Relaxed structures from a DFT study of atomic S adsorbed on Si(100)-(2×1), with one OH and one H on each dimer, and every OH on the same side of the row

They can include metastable forms and reference structures, such as a clean host or a free molecule. Learned potentials proposed many of the starting structures, and made any amorphous part.

A slab (H24O4SSi56), relaxed in r2SCAN+rVV10 with the first 32 atoms held:
85
Lattice="10.8715 0 0 0 10.8715 0 0 0 28" pbc="T T F"
H 0.806 0.806 5.006
H 6.239 0.804 5
H 1.912 1.912 5.006
H 7.35 1.914 5
H 3.524 3.524 5.006
H 8.957 3.522 5
H 4.63 4.63 5.006
H 10.068 4.632 5
H 0.804 6.239 5
H 6.242 6.242 5.006
H 7.348 7.348 5.006
H 1.914 7.35 5
H 3.522 8.957 5
H 8.959 8.959 5.006
H 4.632 10.068 5
H 10.066 10.066 5.006
Si 0 0 5.928
Si 5.436 0 5.928
Si 2.718 2.718 5.928
Si 8.154 2.718 5.928
Si 0 5.436 5.928
Si 5.436 5.436 5.928
Si 2.718 8.154 5.928
Si 8.154 8.154 5.928
Si 4.077 1.359 7.287
Si 9.513 1.359 7.287
Si 1.359 4.077 7.287
Si 6.795 4.077 7.287
Si 4.077 6.795 7.287
Si 9.513 6.795 7.287
Si 1.359 9.513 7.287
Si 6.795 9.513 7.287
Si 8.141 0.019 8.644
Si 5.446 2.699 8.645
Si 10.848 2.742 8.645
Si 2.701 5.445 8.643
Si 8.179 5.414 8.641
Si 0.017 8.141 8.643
Si 5.414 8.177 8.642
Si 2.739 10.855 8.646
Si 1.357 1.365 9.928
Si 6.797 6.794 9.916
Si 9.526 9.527 9.945
Si 4.057 4.057 9.95
Si 6.795 1.36 10.057
Si 9.512 4.077 10.082
Si 1.36 6.791 10.053
Si 4.08 9.517 10.074
Si 5.45 5.417 11.23
Si 8.158 8.15 11.239
Si 0.03 0.013 11.276
Si 2.691 2.696 11.297
Si 2.723 8.134 11.445
Si 5.452 0.006 11.461
Si 8.144 2.707 11.462
Si 0.011 5.447 11.462
Si 9.563 1.291 12.726
Si 4.04 1.422 12.739
Si 6.723 4.131 12.726
Si 4.155 6.712 12.691
Si 9.454 6.869 12.717
Si 6.868 9.442 12.722
Si 1.308 9.54 12.719
Si 1.419 4.044 12.76
Si 7.648 5.943 13.911
Si 5.924 7.646 13.929
Si 10.374 8.654 13.946
Si 2.584 0.122 14.049
Si 4.93 3.232 13.964
Si 3.228 4.963 13.971
Si 8.651 10.358 13.956
Si 0.119 2.584 14.08
H 3.375 10.199 15.031
H 9.762 4.235 15.072
O 10.094 3.348 15.238
S 1.337 1.327 15.341
H 8.022 5.583 15.318
H 10.737 8.278 15.345
H 5.311 2.866 15.36
O 2.764 5.446 15.485
O 5.385 7.985 15.466
O 8.106 10.709 15.487
H 3.331 6.095 15.913
H 8.683 0.376 16.036
H 5.918 8.6 15.982

A slab (H24O4SSi56), relaxed in r2SCAN+rVV10 with the first 32 atoms held:
85
Lattice="10.8715 0 0 0 10.8715 0 0 0 28" pbc="T T F"
H 0.806 0.806 5.006
H 6.239 0.804 5
H 1.912 1.912 5.006
H 7.35 1.914 5
H 3.524 3.524 5.006
H 8.957 3.522 5
H 4.63 4.63 5.006
H 10.068 4.632 5
H 0.804 6.239 5
H 6.242 6.242 5.006
H 7.348 7.348 5.006
H 1.914 7.35 5
H 3.522 8.957 5
H 8.959 8.959 5.006
H 4.632 10.068 5
H 10.066 10.066 5.006
Si 0 0 5.928
Si 5.436 0 5.928
Si 2.718 2.718 5.928
Si 8.154 2.718 5.928
Si 0 5.436 5.928
Si 5.436 5.436 5.928
Si 2.718 8.154 5.928
Si 8.154 8.154 5.928
Si 4.077 1.359 7.287
Si 9.513 1.359 7.287
Si 1.359 4.077 7.287
Si 6.795 4.077 7.287
Si 4.077 6.795 7.287
Si 9.513 6.795 7.287
Si 1.359 9.513 7.287
Si 6.795 9.513 7.287
Si 8.141 0.019 8.644
Si 5.446 2.699 8.645
Si 10.848 2.742 8.645
Si 2.701 5.445 8.643
Si 8.179 5.414 8.641
Si 0.017 8.14 8.644
Si 5.414 8.177 8.642
Si 2.739 10.855 8.646
Si 1.358 1.365 9.928
Si 4.056 4.056 9.95
Si 6.798 6.794 9.915
Si 9.526 9.527 9.945
Si 6.795 1.36 10.057
Si 9.513 4.078 10.082
Si 1.359 6.791 10.053
Si 4.08 9.517 10.074
Si 5.45 5.417 11.227
Si 8.159 8.15 11.24
Si 0.03 0.013 11.276
Si 2.691 2.696 11.298
Si 2.722 8.134 11.444
Si 5.452 0.005 11.462
Si 8.145 2.707 11.461
Si 0.011 5.446 11.464
Si 9.563 1.29 12.725
Si 4.04 1.421 12.739
Si 6.723 4.13 12.724
Si 4.154 6.71 12.688
Si 9.455 6.868 12.718
Si 6.868 9.441 12.724
Si 1.307 9.54 12.719
Si 1.419 4.042 12.763
Si 7.647 5.943 13.909
Si 5.921 7.644 13.928
Si 10.374 8.653 13.947
Si 2.583 0.121 14.048
Si 4.931 3.231 13.963
Si 3.229 4.963 13.972
Si 8.652 10.358 13.957
Si 0.118 2.581 14.083
H 9.678 4.183 15.046
H 3.375 10.198 15.031
S 1.336 1.324 15.343
O 10.105 3.344 15.25
H 8.021 5.579 15.316
H 10.739 8.279 15.346
H 5.314 2.865 15.358
O 2.773 5.449 15.486
O 5.378 7.978 15.465
O 8.11 10.711 15.488
H 3.336 6.109 15.904
H 8.69 0.378 16.036
H 5.909 8.588 15.987
